Relaxed structures from a DFT study of gaseous GeCl3(NSi2H6); name: trichloro(disilylamino)germane

They can include metastable forms and fragments. An ion may have rearranged or come apart. Learned potentials proposed many of the starting structures.

The neutral form of GeCl3(NSi2H6) (3 Cl, 1 Ge, 6 H, 1 N and 2 Si atoms, singlet), relaxed in ωB97X-D3(BJ):
13
pbc="F F F"
Ge -0.209 -1.712 -0.136
Cl 1.515 -2.681 0.628
Cl -0.487 -2.302 -2.153
Cl -1.904 -2.371 0.955
Si -1.24 1.126 -0.535
N 0.026 0.06 0.011
Si 1.481 0.737 0.688
H -0.737 2.019 -1.607
H -2.338 0.276 -1.057
H -1.736 1.959 0.589
H 2.675 0.367 -0.109
H 1.28 2.209 0.633
H 1.676 0.312 2.094

The cation of GeCl3(NSi2H6) (3 Cl, 1 Ge, 6 H, 1 N and 2 Si atoms, charge +1, doublet), relaxed in ωB97X-D3(BJ):
13
pbc="F F F"
Ge -0.084 -1.619 -0.903
Cl 1.724 -2.604 -0.573
Cl -0.37 -1.035 -2.886
Cl -1.729 -2.559 -0.028
Si -1.406 1.181 -0.028
N 0.011 0.046 0.034
Si 1.493 0.514 0.973
H -0.812 2.407 -0.603
H -2.441 0.547 -0.859
H -1.76 1.326 1.402
H 2.566 0.509 -0.044
H 1.19 1.845 1.531
H 1.618 -0.557 1.983

The anion of GeCl3(NSi2H6) (3 Cl, 1 Ge, 6 H, 1 N and 2 Si atoms, charge -1, doublet), relaxed in ωB97X-D3(BJ):
13
pbc="F F F"
Ge -0.007 -1.869 -0.356
Cl 1.704 -2.457 1.165
Cl -0.944 -1.672 -2.509
Cl -1.796 -2.538 0.777
Si -1.218 0.98 -0.54
N 0.062 -0.042 -0.003
Si 1.445 0.678 0.72
H -0.943 1.647 -1.845
H -2.507 0.258 -0.628
H -1.392 2.085 0.454
H 2.729 0.263 0.098
H 1.322 2.152 0.472
H 1.545 0.515 2.195

The neutral form of GeCl2(NSi2H6) (2 Cl, 1 Ge, 6 H, 1 N and 2 Si atoms, doublet), relaxed in ωB97X-D3(BJ):
12
pbc="F F F"
Ge -1.922 0.262 0.452
Cl -1.967 0.051 2.599
Cl -2.396 2.308 -0.047
Si 0.306 0.223 -1.681
N -0.201 -0.087 -0.04
Si 0.954 -0.774 1.077
H 0.883 -1.005 -2.279
H 1.324 1.298 -1.72
H -0.893 0.632 -2.45
H 0.461 -2.048 1.647
H 1.277 0.168 2.171
H 2.174 -1.028 0.27

The cation of GeCl2(NSi2H6) (2 Cl, 1 Ge, 6 H, 1 N and 2 Si atoms, charge +1, singlet), relaxed in ωB97X-D3(BJ):
12
pbc="F F F"
Ge -1.557 -0.985 0.393
Cl -3.43 -0.154 0.234
Cl -1.493 -2.944 1.007
Si 1.537 -0.749 0.247
N -0.128 -0.084 0.031
Si -0.169 1.612 -0.592
H 2.313 0.383 0.783
H 2.012 -1.182 -1.079
H 1.419 -1.869 1.199
H -0.018 2.513 0.564
H -1.466 1.78 -1.272
H 0.979 1.678 -1.514

The anion of GeCl2(NSi2H6) (2 Cl, 1 Ge, 6 H, 1 N and 2 Si atoms, charge -1, singlet), relaxed in ωB97X-D3(BJ):
12
pbc="F F F"
Ge 0.873 -1.178 1.594
Cl 1.353 0.824 2.665
Cl 2.861 -1.35 0.431
Si 0.735 0.308 -1.247
N -0.065 -0.382 0.102
Si -1.718 -0.042 0.334
H 1.791 1.293 -0.914
H -0.31 1.058 -2.024
H 1.292 -0.685 -2.204
H -2.187 -0.708 1.584
H -2.579 -0.548 -0.78
H -2.045 1.409 0.46
